Relaxed structures from a DFT study of atomic H adsorbed on bare β-Ga2O3(010)

They can include metastable forms and reference structures, such as a clean host or a free molecule. Learned potentials proposed many of the starting structures, and made any amorphous part.

A slab (Ga48HO72, net moment 1 μB), relaxed in r2SCAN+rVV10 with the first 40 atoms held:
121
Lattice="11.595 0 0 -2.9132 11.8541 0 0 0 25" pbc="T T F"
O 1.456 0.069 5.014
O 7.253 0.069 5.014
O 1.499 3.641 5.036
O 7.296 3.641 5.036
O 4.134 3.983 5
O 9.931 3.983 5
O -1.263 7.878 5.001
O 4.535 7.878 5.001
O 1.372 8.219 5.035
O 7.17 8.219 5.035
O 1.415 11.791 5.014
O 7.213 11.791 5.014
Ga 1.415 1.8 5.404
Ga 7.213 1.8 5.404
Ga -0.049 4.481 5.366
Ga 5.748 4.481 5.366
Ga 2.92 7.38 5.366
Ga 8.718 7.38 5.366
Ga 1.456 10.06 5.404
Ga 7.253 10.06 5.404
Ga 4.34 0.983 6.488
Ga 10.137 0.983 6.488
Ga 3.006 4.064 6.47
Ga 8.803 4.064 6.47
Ga -0.135 7.796 6.471
Ga 5.663 7.796 6.471
Ga -1.469 10.877 6.488
Ga 4.329 10.877 6.488
O 0.099 5.854 6.574
O 5.896 5.854 6.574
O 2.772 6.006 6.574
O 8.57 6.006 6.574
O 0.068 2.008 6.723
O 5.866 2.008 6.723
O 2.818 2.07 6.684
O 8.616 2.07 6.684
O 0.053 9.79 6.684
O 5.85 9.79 6.684
O 2.803 9.852 6.723
O 8.6 9.852 6.723
O 4.291 0.008 8.1
O 7.29 0 8.098
O 10.092 0.011 8.1
O 1.563 3.88 8.143
O 7.358 3.882 8.14
O 4.187 4.081 8.067
O 9.984 4.072 8.065
O -1.317 7.787 8.064
O 4.484 7.782 8.068
O 1.31 7.977 8.139
O 7.107 7.98 8.137
O -1.422 11.851 8.099
Ga 1.322 1.904 8.241
Ga 7.118 1.908 8.247
Ga 0.007 4.921 8.192
Ga 5.809 4.927 8.195
Ga 2.862 6.938 8.185
Ga 8.66 6.937 8.191
Ga 1.549 9.953 8.245
Ga 7.347 9.958 8.242
Ga 3.004 4.02 9.544
Ga -0.14 7.83 9.548
Ga 5.675 7.842 9.544
Ga 4.319 1.021 9.613
Ga 10.112 1.028 9.607
Ga 8.804 4.029 9.551
Ga -1.445 10.829 9.604
Ga 4.35 10.84 9.609
O 0.137 1.886 9.74
O 5.932 1.883 9.746
O 2.76 2.061 9.692
O 8.559 2.071 9.686
O 0.047 5.925 9.713
O 2.83 5.933 9.72
O 5.834 5.932 9.724
O 8.624 5.934 9.712
O 0.107 9.787 9.681
O 5.91 9.803 9.684
O 2.737 9.974 9.741
O 8.532 9.973 9.74
O 4.248 3.953 11.091
O 10.045 3.96 11.096
O -1.37 7.893 11.098
O 4.423 7.941 11.086
O 1.369 7.998 11.147
O 7.162 7.985 11.149
O 4.231 0.049 11.216
O 10.032 0.081 11.223
O 1.515 3.879 11.166
O 7.294 3.871 11.154
O -1.36 11.775 11.219
O 4.436 11.8 11.219
Ga 1.298 1.84 11.319
Ga 7.101 1.875 11.335
Ga 5.793 4.947 11.304
Ga -0.019 4.96 11.316
Ga 8.687 6.9 11.314
Ga 2.884 6.964 11.252
Ga 1.566 9.987 11.331
Ga 7.369 10.009 11.325
Ga 2.911 4.019 12.397
Ga 8.711 4.123 12.424
Ga -0.044 7.737 12.426
Ga 5.775 7.793 12.406
Ga 4.382 1.335 12.504
Ga 10.164 1.42 12.47
Ga -1.494 10.442 12.472
Ga 4.299 10.479 12.476
O 0.186 1.949 12.799
O 5.975 1.938 12.815
O 2.832 2.212 12.79
O 8.623 2.287 12.783
O 3.078 5.843 12.811
O 8.596 5.864 12.8
O 0.145 6 12.794
O 5.576 6.03 12.806
O 0.047 9.573 12.784
O 5.847 9.614 12.783
O 2.694 9.916 12.81
O 8.487 9.908 12.801
H 4.107 5.934 12.983
